Relaxed surfaces of BeHg7Se8 (F-43m)

Miller indices refer to the conventional cell with roughly a = 12.0 Å. A slab's termination, or an adsorbate's site, needn't be the most stable one. Unless it was free, the lattice is the bulk crystal's, which may come from another functional.

A (100) slab (2 Be, 14 Hg and 16 Se atoms), relaxed in r2SCAN+rVV10 with the first 12 atoms held:
32
Lattice="8.5109 0 0 0 8.5109 0 0 0 26.0129" pbc="T T F"
Hg 2.089 2.166 11.422
Hg 6.422 2.166 11.422
Hg 2.089 6.345 11.422
Hg 6.422 6.345 11.422
Se 2.131 0 12.925
Se 6.38 0 12.925
Se 2.356 4.255 13.088
Se 6.155 4.255 13.088
Hg 0 0 14.431
Hg 0 4.255 14.377
Be 4.255 4.255 14.431
Hg 4.255 0 14.485
Se 1.805 0 6.753
Se 6.706 0 6.753
Hg 4.255 0 7.334
Be 0 0 7.854
Hg 0 4.255 9.33
Hg 4.255 4.255 9.54
Se 0 1.827 9.74
Se 0 6.684 9.74
Se 4.255 1.834 9.816
Se 4.255 6.677 9.816
Se 4.255 2.378 15.724
Se 4.255 6.132 15.724
Se 0 2.091 16.027
Se 0 6.42 16.027
Hg 2.163 2.733 17.417
Hg 6.348 2.733 17.417
Hg 2.163 5.778 17.417
Hg 6.348 5.778 17.417
Se 2.23 4.255 19.405
Se 6.281 4.255 19.405

A (110) slab (3 Be, 21 Hg and 24 Se atoms), relaxed in r2SCAN+rVV10 with the first 16 atoms held:
48
Lattice="8.5109 0 0 0 12.0363 0 0 0 25.0069" pbc="T T F"
Hg 4.255 0 11.325
Se 2.125 1.507 11.325
Se 6.386 1.507 11.325
Be 4.255 6.018 11.325
Hg 0 6.072 11.325
Se 2.356 7.361 11.325
Se 6.155 7.361 11.325
Hg 0 11.982 11.325
Se 4.255 4.675 13.225
Hg 2.089 9.027 13.415
Hg 6.422 9.027 13.415
Hg 2.166 3.009 13.492
Hg 6.345 3.009 13.492
Se 0 4.512 13.45
Se 4.255 10.53 13.456
Se 0 10.693 13.681
Se 2.242 7.664 6.681
Se 6.269 7.664 6.681
Se 1.803 1.297 7.078
Se 6.708 1.297 7.078
Hg 0 6.613 7.305
Hg 4.255 0.48 7.559
Hg 4.255 6.338 7.684
Be 0 0.235 7.838
Hg 2.169 8.841 9.049
Hg 6.342 8.841 9.049
Hg 2.057 2.991 9.105
Hg 6.454 2.991 9.105
Se 0 4.653 9.077
Se 0 10.499 9.116
Se 4.255 10.452 9.232
Se 4.255 4.58 9.544
Be 0 0.001 15.543
Se 1.93 1.235 15.457
Se 6.581 1.235 15.457
Se 2.108 7.47 15.597
Se 6.403 7.47 15.597
Hg 4.255 5.868 15.668
Hg 0 5.829 15.813
Hg 4.255 11.87 15.763
Hg 2.112 9.553 17.137
Hg 6.399 9.553 17.137
Hg 2.05 3.182 17.168
Hg 6.461 3.182 17.168
Se 0 11.029 17.501
Se 4.255 4.382 17.83
Se 0 4.483 18.064
Se 4.255 10.68 18.097
